Relaxed structures: amorphous Zr77Ti16B7

A learned potential made each cell by melting and quenching, and DFT then relaxed it at 0 K.

A cell of the glass, with its volume free (B6Ti16Zr75), relaxed in r2SCAN:
97
Lattice="12.7431 0 0 0 12.7431 0 0 0 12.7431" pbc="T T T"
Zr 9.585 5.264 0.062
Zr 11.802 2.006 0.359
Zr 1.369 9.473 0.479
Ti 4.747 5.721 0.672
Zr 11.631 7.524 0.73
Zr 6.048 0.51 0.785
Zr 1.757 6.456 0.762
Zr 6.274 8.57 0.828
Zr 8.953 2.414 1.335
Zr 4.316 3.068 1.331
Ti 7.205 5.539 1.438
Zr 10.777 10.113 1.477
Zr 12.141 4.759 1.72
Zr 4.468 10.773 1.987
Zr 7.795 10.95 2.033
Zr 0.885 12.026 2.143
Zr 1.365 2.352 2.171
Zr 3.702 7.927 2.391
Zr 9.03 7.605 2.475
B 7.91 0.588 2.674
Zr 10.51 12.71 2.693
Ti 6.613 2.925 2.916
Zr 3.46 0.582 3.076
Zr 0.823 8.136 3.236
B 11.161 8.502 3.346
Zr 2.252 5.169 3.378
Zr 11.517 2.626 3.559
Zr 8.89 4.564 3.725
Zr 5.604 5.857 3.704
Ti 6.071 0.006 3.918
B 8.474 12.313 3.962
Zr 6.142 9.062 4.067
Ti 2.405 10.636 4.083
Ti 12.177 10.627 4.159
Zr 11.36 6.058 4.315
Zr 9.479 9.879 4.507
Ti 0.747 0.295 4.629
Zr 4.328 2.929 4.68
Zr 8.45 1.856 4.807
Zr 8.159 7.024 5.449
Zr 1.308 3.139 5.499
Zr 3.293 8.098 5.567
Ti 11.969 8.421 5.59
Zr 10.615 0.004 5.786
Ti 6.441 4.402 5.932
Ti 3.728 5.274 5.887
Zr 4.589 10.92 5.911
Ti 10.951 3.12 5.995
B 5.652 6.731 6.033
Zr 7.612 11.476 6.079
Zr 3.085 0.489 6.27
Zr 0.967 6.056 6.417
Zr 1.125 10.828 6.728
Zr 6.107 1.348 6.925
Ti 8.76 4.3 6.945
Zr 6.289 8.884 7.096
Zr 10.659 6.454 7.308
Zr 0.472 1.063 7.567
Zr 10.903 10.334 7.6
Zr 3.558 2.928 7.819
Zr 9.161 1.607 8.005
Ti 7.061 6.304 8.042
Zr 4.126 6.698 8.239
Zr 0.324 8.245 8.203
Zr 11.775 3.657 8.471
Zr 3.325 9.572 8.732
Zr 8.816 8.413 8.877
Zr 5.659 11.712 8.898
Zr 6.544 3.723 9.008
B 12.43 6.026 9.085
Zr 1.811 4.819 9.205
Zr 8.592 11.42 9.2
Zr 2.917 0.042 9.349
Zr 11.348 0.076 9.646
Zr 9.319 5.213 9.688
Zr 0.94 10.645 9.889
Zr 5.966 8.819 9.964
Ti 11.043 7.367 10.4
Zr 0.921 2.021 10.499
Zr 7.23 0.988 10.585
Ti 4.374 5.152 10.679
Zr 1.229 7.447 10.667
Zr 4.426 2.285 10.858
Zr 9.897 2.563 10.941
Zr 10.977 10.127 10.888
Zr 6.951 6.406 11.214
B 5.096 12.676 11.211
Zr 12.233 4.822 11.325
Zr 3.781 10.773 11.618
Ti 6.861 11.02 11.631
Zr 3.93 7.823 11.792
Zr 8.919 8.574 12.131
Zr 6.895 3.6 12.153
Zr 2.16 3.882 12.291
Zr 12.739 12.091 12.255
Zr 9.417 12.467 12.38
Zr 2.834 0.658 12.722

A cell of the glass, with its volume free (B8Ti16Zr78), relaxed in r2SCAN:
102
Lattice="12.9041 0 0 0 12.9041 0 0 0 12.9041" pbc="T T T"
Zr 0.078 3.066 0.245
Zr 8.187 12.746 0.382
Zr 7.793 9.339 0.588
Zr 5.341 3.282 0.954
Zr 12.727 6.07 1.087
Zr 10.56 8.133 1.13
Zr 4.83 12.815 1.096
Ti 2.777 4.454 1.25
B 3.209 8.116 1.3
Ti 8.261 3.806 1.381
Zr 0.85 9.033 1.545
Zr 10.62 11.089 1.657
Zr 10.538 2.309 1.908
Zr 4.995 6.433 1.908
Zr 4.958 9.703 1.862
Zr 12.83 0.295 2.219
Zr 2.539 1.793 2.448
Ti 7.976 7.194 2.514
Ti 2.6 11.669 2.582
Zr 10.287 5.397 2.855
Zr 7.07 11.539 2.905
Zr 6.989 1.7 2.95
Zr 2.105 6.21 2.998
Zr 0.316 3.695 3.23
Ti 7.11 4.757 3.476
Zr 12.528 7.668 3.843
Zr 4.204 3.835 3.89
Zr 3.041 8.682 3.868
Ti 4.406 0.73 4.013
Zr 12.552 10.81 4.047
Zr 9.701 12.685 4.07
Zr 9.617 9.43 4.216
Zr 9.331 2.884 4.454
Zr 6.686 8.89 4.551
Ti 1.787 0.018 4.895
Zr 4.695 11.062 4.911
Zr 5.304 6.387 4.98
Zr 12.132 1.528 5.106
B 7.877 11.062 5.12
Zr 8.839 6.506 5.294
Zr 11.951 5.082 5.519
Zr 1.947 3.15 5.734
Ti 6.534 3.442 5.695
Zr 7.057 0.403 5.791
Zr 2.054 6.35 6.011
B 9.328 1.158 6.244
Zr 1.569 9.602 6.276
Zr 11.722 8.225 6.363
Ti 4.377 1.749 6.574
B 6.752 7.75 6.719
Zr 9.516 11.59 6.927
Zr 12.527 11.58 6.899
Zr 4.318 8.473 6.953
Zr 9.374 3.703 7.131
Zr 4.519 4.927 7.221
Zr 6.722 10.306 7.31
Zr 3.282 11.999 7.391
Ti 1.038 1.182 7.524
Ti 11.107 1.326 7.577
Ti 7.18 5.682 7.567
Zr 8.919 8.459 7.569
Zr 12.575 3.891 7.975
Zr 6.145 2.899 8.585
Zr 0.548 6.937 8.56
Zr 8.499 1.036 8.739
Zr 10.636 6.199 8.703
Zr 2.4 4.214 8.767
Zr 5.784 12.685 8.86
Ti 3.427 1.599 9.133
Zr 11.437 9.492 9.246
Zr 6.478 7.801 9.422
Zr 1.702 9.355 9.52
Ti 4.461 9.947 9.472
Zr 1.098 11.998 9.538
Zr 3.392 7.035 9.573
Zr 11.079 12.415 9.565
Zr 8.306 10.798 9.888
Zr 8.298 4.882 10.047
Zr 10.709 2.815 10.093
Zr 0.579 1.826 10.405
Zr 5.281 4.938 10.512
Ti 3.58 12.27 10.617
B 7.473 0.034 10.856
Zr 0.045 4.983 10.855
B 9.154 12.892 11.038
Zr 9.302 7.916 11.075
Zr 5.545 1.391 11.348
Zr 12.535 8.068 11.584
Zr 3.023 3.374 11.664
Zr 8.424 2.352 11.766
Zr 5.94 11.084 11.756
Ti 10.184 10.52 11.955
Zr 5.065 7.925 12.128
Zr 0.103 11.085 12.348
Zr 11.155 0.514 12.382
Zr 2.332 6.64 12.406
Zr 2.936 10.105 12.45
B 10.637 2.888 12.48
Zr 10.238 5.219 12.512
Zr 2.083 0.559 12.783
B 4.479 5.292 12.766
Zr 7.297 6.005 12.78

A cell of the glass, with its volume free (B6Ti16Zr76), relaxed in r2SCAN:
98
Lattice="12.7899 0 0 0 12.7899 0 0 0 12.7899" pbc="T T T"
Ti 5.31 11.012 0.048
Zr 10.769 11.052 0.247
Zr 7.903 9.357 0.28
Zr 11.836 0.974 0.488
B 11.777 3.415 0.492
Zr 6.278 4.736 0.721
Ti 9.309 2.051 0.841
Zr 10.688 7.888 0.793
Zr 6.325 0.987 1.063
Zr 1.741 7.222 1.134
Ti 0.692 11.195 1.167
Zr 9.924 4.769 1.252
Zr 1.137 3.947 1.565
Zr 4.081 2.524 1.741
Zr 3.116 9.864 1.676
Zr 8.013 6.984 2.271
Zr 8.863 12.619 2.449
Zr 1.346 1.024 2.55
Zr 6.59 10.754 2.568
Ti 4.026 12.409 2.604
Zr 4.046 5.304 2.761
Zr 12.154 5.948 2.939
Ti 9.579 9.816 2.867
Zr 7.537 3.157 3.016
Zr 5.11 8.113 2.954
Zr 12.568 8.962 3.01
Zr 11.438 2.738 3.093
Zr 11.593 12.279 3.409
Zr 1.585 11.076 4.047
Zr 2.221 7.201 4.105
Zr 6.357 0.405 4.339
Zr 1.737 3.873 4.357
Zr 6.493 5.522 4.533
Zr 10.085 7.692 4.511
Zr 4.722 2.903 4.647
Zr 9.567 4.773 4.745
Zr 7.256 8.517 4.948
Zr 9.504 1.507 5.029
Zr 4.611 10.475 4.963
Zr 3.108 0.468 5.141
B 3.748 5.141 5.253
Zr 8.568 11.361 5.357
Zr 12.685 1.405 5.621
Ti 12.506 7.292 5.702
Ti 4.607 7.231 5.781
Zr 11.834 10.219 5.792
Zr 7.371 3.118 6.177
Zr 12.361 4.411 6.159
Zr 1.985 9.037 6.363
Zr 2.259 6.015 7.09
Zr 5.181 0.842 7.162
Zr 2.425 2.624 7.158
Zr 7.3 6.072 7.186
Zr 9.455 9.309 7.249
Zr 1.236 12.055 7.224
Ti 4.811 4.585 7.317
Zr 6.461 10.249 7.421
Zr 10.703 12.582 7.367
Ti 10.29 6.191 7.524
Ti 8.135 0.741 7.785
Zr 10.109 3.039 7.77
Zr 3.918 11.023 8.148
Zr 4.493 7.799 8.497
Zr 12.697 7.491 8.802
Zr 12.768 1.501 8.851
B 10.353 8.002 8.916
Zr 11.741 10.468 8.942
B 4.26 2.202 8.986
Ti 6.459 2.768 8.979
Zr 12.509 4.548 9.159
Zr 1.726 9.796 9.178
Zr 7.906 7.672 9.409
Zr 8.268 11.311 9.519
Ti 2.748 0.668 9.646
Zr 2.8 4.237 9.612
Ti 8.276 4.697 9.597
B 8.671 2.39 9.653
B 7.841 0.973 10.064
Zr 5.573 0.136 10.264
Zr 10.252 0.583 10.345
Zr 5.545 5.526 10.429
Ti 10.49 6.339 10.382
Zr 5.912 9.584 10.486
Zr 2.464 7.142 10.86
Zr 10.018 9.224 10.896
Zr 0.481 12.082 11.093
Zr 10.486 3.458 11.196
Ti 4.591 2.651 11.263
Zr 3.086 10.414 11.544
Zr 0.933 2.674 11.59
Ti 7.522 2.751 11.596
Zr 0.267 9.012 11.814
Zr 8.228 6.406 12.041
Zr 12.671 5.609 12.137
Zr 8.032 12.376 12.232
Zr 3.302 4.87 12.495
Zr 2.95 0.501 12.693
Zr 5.062 7.661 12.753

A cell of the glass, with its volume free (B8Ti16Zr78), relaxed in r2SCAN:
102
Lattice="12.8976 0 0 0 12.8976 0 0 0 12.8976" pbc="T T T"
Zr 11.021 1.778 0.43
Ti 8.804 3.684 0.388
Zr 11.469 4.851 0.519
Zr 11.198 11.194 0.581
Zr 6.926 1.501 0.718
Zr 1.046 6.531 0.734
Zr 3.415 11.523 0.923
Zr 1.32 3.222 1.062
Zr 8.734 6.571 1.067
Zr 1.224 9.558 1.079
Zr 6.235 8.527 1.383
Zr 3.911 6.28 1.545
Ti 8.263 11.474 1.522
Zr 6.409 4.571 1.616
Zr 4.189 1.377 1.934
B 1.968 0.774 2.066
Ti 12.644 0.471 2.243
Zr 9.198 9.187 2.493
Ti 3.782 9.076 2.629
Zr 9.517 0.744 2.816
Zr 12.205 8.287 2.851
Zr 5.776 11.589 2.854
Ti 11.625 2.894 3.066
Zr 8.746 3.656 3.308
Zr 0.985 4.871 3.44
Zr 10.836 5.895 3.382
Zr 1.734 11.605 3.368
Zr 11.421 11.079 3.597
Zr 4.268 3.716 3.729
Zr 7.596 6.472 3.814
Zr 1.581 1.96 4.129
Zr 2.026 7.4 4.08
Zr 6.723 1.389 4.245
Zr 4.856 6.602 4.503
Zr 6.672 9.242 4.475
Zr 4.09 0.304 4.89
Zr 8.512 11.604 4.936
Ti 11.989 0.493 5.088
Zr 9.972 8.385 5.221
Zr 3.797 10.336 5.171
B 6.096 11.721 5.209
Zr 12.197 3.562 5.723
Zr 0.773 9.64 5.709
Zr 9.463 1.776 5.763
Zr 9.455 5.167 5.933
Zr 12.546 6.716 5.917
Ti 6.629 4.389 6.005
Zr 2.575 4.894 6.106
Ti 1.557 12.377 6.129
Zr 4.669 2.575 6.64
Ti 3.748 7.876 6.617
Zr 11.032 10.967 6.688
Zr 7.019 7.33 6.767
Ti 1.821 2.043 6.996
Zr 6.782 0.252 7.156
Zr 5.732 10.237 7.291
Zr 8.646 9.873 7.644
Zr 12.019 1.559 7.965
Ti 4.836 5.657 8.105
Zr 2.61 10.061 8.149
Ti 7.934 2.622 8.191
B 12.199 6.2 8.166
Zr 4.132 0.014 8.271
Zr 1.832 6.867 8.298
Ti 10.042 7.146 8.271
B 5.859 3.668 8.418
Zr 10.713 4.228 8.401
Ti 0.74 4.32 8.365
Zr 9.415 0.045 8.496
Zr 0.124 11.608 8.506
Zr 12.264 8.681 8.586
Zr 7.746 5.278 8.688
B 5.667 2.008 8.909
Zr 3.562 3.286 9.417
Zr 4.598 8.192 9.599
Zr 1.766 0.81 9.759
Zr 7.71 8.063 9.854
Zr 6.82 10.974 9.866
Ti 7.166 0.86 10.183
Zr 10.38 10.39 10.227
B 10.239 7.958 10.446
Zr 12.334 6.183 10.52
Zr 9.639 2.638 10.725
Zr 11.725 0.29 10.841
Zr 1.624 8.301 10.823
Zr 3.644 11.016 10.815
Zr 6.516 3.522 10.88
Zr 0.079 3.168 10.974
Zr 2.633 5.54 11.176
Zr 9.354 5.8 11.18
Zr 4.476 0.986 11.362
Zr 0.553 10.863 11.377
B 2.411 2.611 11.528
B 5.978 9.01 11.59
Zr 5.928 6.454 11.887
Zr 8.923 12.735 12.045
Zr 8.541 9.283 12.388
Zr 11.421 8.176 12.604
Ti 3.856 8.623 12.609
Zr 6.126 11.337 12.612
Zr 1.456 0.61 12.662
Zr 4.227 3.615 12.834

A cell of the glass, with its volume free (B6Ti16Zr76), relaxed in r2SCAN:
98
Lattice="12.7883 0 0 0 12.7883 0 0 0 12.7883" pbc="T T T"
Ti 10.629 5.912 0.092
Zr 7.717 5.259 0.204
Zr 1.4 8.827 0.218
Zr 5.724 11.68 0.221
Zr 11.849 3.239 0.344
Ti 4.469 8.829 0.81
Zr 7.4 8.185 1.03
Zr 12.077 10.843 1.347
Zr 10.347 0.575 1.399
Ti 5.153 6.273 1.392
Zr 2.41 3.535 1.509
Zr 8.388 11.155 1.608
Zr 5.642 3.239 1.655
Ti 12.151 7.592 1.846
Zr 2.767 10.997 1.958
Zr 0.719 0.888 2.123
Zr 9.152 3.261 2.139
Ti 2.283 6.563 2.065
Ti 3.712 1.011 2.453
Zr 6.812 0.679 2.595
Ti 9.516 6.32 2.586
Zr 12.43 4.852 2.846
Zr 9.889 9.104 2.905
Zr 5.731 10.681 3.082
B 9.166 0.542 3.559
B 1.912 4.856 3.59
Zr 7.192 5.03 3.568
Zr 3.931 8.299 3.695
Zr 4.262 5.108 3.75
Zr 0.506 9.485 3.769
Zr 11.341 1.958 4.094
Zr 7.043 8.208 4.069
Zr 10.975 11.69 4.081
Zr 1.709 2.602 4.409
Ti 3.735 12.29 4.568
Ti 7.946 11.657 4.668
Ti 1.059 12.364 4.73
B 5.947 12.697 4.735
Zr 4.778 2.221 4.83
Zr 10.052 4.538 4.829
Zr 1.34 6.758 4.919
Zr 8.017 2.152 4.988
Zr 11.229 7.442 5.024
Zr 2.627 9.89 5.853
Zr 8.379 6.577 6.096
Ti 5.261 7.065 6.145
Zr 9.58 9.75 6.141
Zr 5.739 10.236 6.114
B 10.635 2.534 6.334
Zr 3.195 4.972 6.273
Zr 9.715 0.252 6.521
Zr 6.194 4.238 6.519
Zr 12.533 4.135 6.556
Zr 12.606 10.803 6.62
Ti 12.607 1.198 6.729
Zr 6.075 0.624 7.019
Zr 2.949 12.313 7.236
Zr 2.426 2.409 7.378
Ti 3.037 7.739 7.645
Zr 9.019 3.763 7.705
Zr 0.21 7.901 7.695
Zr 10.596 6.283 8.047
Zr 7.098 8.178 8.206
Zr 7.885 11.097 8.291
B 0.396 2.844 8.541
Ti 11.033 2.163 8.672
Zr 1.635 5.216 8.801
Ti 4.459 5.865 8.801
Zr 10.968 12.057 8.845
Zr 4.813 2.87 8.946
Zr 4.718 9.853 8.984
Zr 10.178 9.145 9.051
Zr 1.64 10.255 9.089
Ti 0.595 0.538 9.276
Zr 8.161 1.45 9.329
Zr 7.045 5.249 9.274
Zr 3.272 0.36 9.91
Zr 6.1 12.636 10.127
Zr 11.951 4.472 10.195
Zr 2.467 7.61 10.502
Zr 8.971 6.812 10.651
Zr 12.054 7.537 10.764
Zr 1.572 2.773 10.931
Zr 7.131 9.653 10.972
Zr 9.378 3.6 11.066
Zr 12.309 10.686 11.139
Zr 6.31 3.232 11.294
Zr 5.524 7.316 11.27
Zr 9.133 11.708 11.273
Zr 11.393 0.961 11.418
Zr 3.444 10.551 11.57
Zr 3.881 4.858 11.718
Zr 1.466 12.747 12.314
Zr 4.162 1.46 12.506
Zr 0.945 5.706 12.507
Zr 7.814 1.305 12.613
Zr 10.143 8.875 12.627
B 3.28 6.988 12.749

A cell of the glass, with its volume free (B8Ti16Zr78), relaxed in r2SCAN:
102
Lattice="12.8794 0 0 0 12.8794 0 0 0 12.8794" pbc="T T T"
Ti 1.126 12.206 0.085
Zr 0.758 6.987 0.207
Zr 11.972 1.716 0.297
Zr 8.731 6.049 0.433
Zr 3.27 5.091 0.75
Ti 4.299 2.671 0.877
Zr 5.963 9.898 1.13
Zr 6.829 12.872 1.083
Zr 0.449 9.549 1.446
Zr 10.978 11.661 1.363
Zr 8.74 8.92 1.517
Ti 1.972 1.473 1.648
Zr 0.433 4.071 1.783
Zr 3.525 7.709 1.904
Zr 3.533 11.462 1.851
Zr 7.285 3.191 2.173
Zr 9.422 1.082 2.271
Zr 6.616 6.701 2.394
Zr 10.845 6.938 2.477
Zr 10.466 3.911 2.563
Ti 8.167 11.118 3.051
B 5.926 11.647 3.118
Zr 4.699 1.316 3.228
Zr 0.989 11.934 3.188
Ti 2.506 3.78 3.436
Zr 12.303 1.645 3.485
Zr 0.754 6.856 3.455
Zr 5.085 4.501 3.607
Ti 2.476 9.358 3.752
Zr 11.325 9.788 3.775
Zr 5.585 9.022 4.014
Ti 7.165 0.492 4.281
Zr 8.759 5.48 4.488
Zr 8.565 8.546 4.69
Zr 4.026 11.599 4.718
Zr 3.397 6.707 4.804
Zr 12.549 4.406 4.937
B 4.117 2.876 5.031
Zr 9.718 12.412 5.075
Zr 2.11 1.489 5.205
Ti 6.964 3.109 5.256
Zr 9.865 2.632 5.395
Ti 11.122 7.207 5.43
Zr 12.478 12.26 5.685
Zr 7.022 11.09 5.827
Zr 6.259 6.25 6.001
Ti 2.515 4.271 6.054
Zr 0.569 9.414 6.087
Zr 4.949 0.922 6.448
Zr 3.718 9.098 6.475
Zr 10.405 9.934 6.725
Zr 0.844 6.747 6.964
Zr 12.426 1.878 7.054
Zr 2.407 11.888 7.106
Zr 7.818 1.013 7.344
Zr 4.976 3.746 7.257
Ti 8.342 4.569 7.288
Zr 11.189 5.105 7.617
B 11.539 7.824 7.647
Zr 6.483 8.68 7.596
Zr 9.081 7.363 7.772
Zr 3.678 6.24 8.05
Ti 5.03 11.112 8.225
B 12.682 8.829 8.424
Zr 2.574 1.725 8.535
Zr 10.379 12.678 8.538
Zr 1.044 4.215 8.595
Zr 0.042 11.43 8.653
Zr 2.149 9.07 8.913
Zr 9.981 2.665 9.013
Zr 7.932 10.913 8.978
Zr 6.926 3.102 9.509
Zr 6.433 6.055 9.468
Zr 5.23 0.71 9.647
Zr 10.59 9.393 9.611
Zr 12.732 1.57 10.003
Zr 12.347 6.73 9.967
Zr 4.895 8.591 9.962
B 11.742 4.254 10.087
Zr 9.438 5.456 10.228
Zr 2.641 11.878 10.297
Ti 8.264 0.597 10.531
Zr 4.098 3.862 10.672
Zr 2.668 6.663 10.881
Zr 7.98 8.279 11.01
B 10.485 1.38 11.128
B 11.099 3.074 11.184
Zr 0.366 9.478 11.204
Zr 5.856 11.15 11.275
Zr 11.528 11.961 11.337
Zr 0.936 4.097 11.597
Ti 2.215 1.678 11.704
Ti 6.136 2.02 12.066
Zr 8.73 11.047 12.143
Zr 3.064 9.56 12.317
Zr 8.947 2.829 12.43
B 9.869 0.481 12.541
Zr 6.353 4.695 12.538
Zr 5.338 7.335 12.505
Zr 10.782 8.425 12.466
Ti 4.078 0.157 12.59
Zr 11.268 5 12.661
